Relaxed point defects in ScCu4Zn8 (I4/mmm)

Each is one defect in a periodic cell, named by the atoms that it adds and removes. Nearby atoms may have rearranged, and its site needn't be the most stable one. Unless it was free, the lattice is the bulk crystal's, which may come from another functional.

One interstitial H atom (Cu12HSc3Zn24), relaxed in r2SCAN with the lattice free:
40
Lattice="0.0179 -8.606 0 -4.2984 -4.294 -7.295 17.1936 17.1762 14.59" pbc="T T T"
Zn -2.473 -4.312 -4.87
Zn -0.014 -6.763 -2.437
Zn -1.359 -4.316 -2.437
Zn 1.274 -4.291 -2.437
Zn -0.015 -1.865 -2.437
Cu 2.114 -6.491 -1.196
Cu 2.146 -2.19 -1.222
Sc 0.013 -8.609 -0.011
Zn 2.457 -4.322 0.007
Zn 4.301 -2.477 -0.004
Zn 2.964 -0.027 -0.017
Zn 4.294 2.426 0.036
Cu 2.156 -2.164 1.206
Cu 2.139 2.13 1.212
Sc 4.311 -4.315 2.432
Zn 4.287 -1.343 2.424
Zn 6.755 -0.028 2.415
Zn 4.292 1.306 2.441
Cu 6.412 -2.197 3.618
Cu 6.445 2.104 3.643
Sc 8.603 -0.017 4.858
Zn 8.585 2.915 4.858
Zn 6.106 4.248 4.858
Zn 8.692 5.483 4.858
H 7.458 6.842 4.858
Cu 10.746 2.117 6.076
Cu 10.735 6.42 6.078
Zn 9.928 4.272 7.292
Zn 12.883 7.246 7.292
Zn 10.423 8.57 7.291
Cu 10.753 6.424 8.511
Cu 10.735 10.718 8.505
Zn 12.898 6.111 9.721
Zn 11.56 8.561 9.734
Zn 14.226 8.566 9.719
Zn 12.891 11.014 9.68
Cu 15.045 6.411 10.935
Cu 15.033 10.714 10.933
Zn 15.394 8.555 12.153
Zn 17.187 14.188 14.57
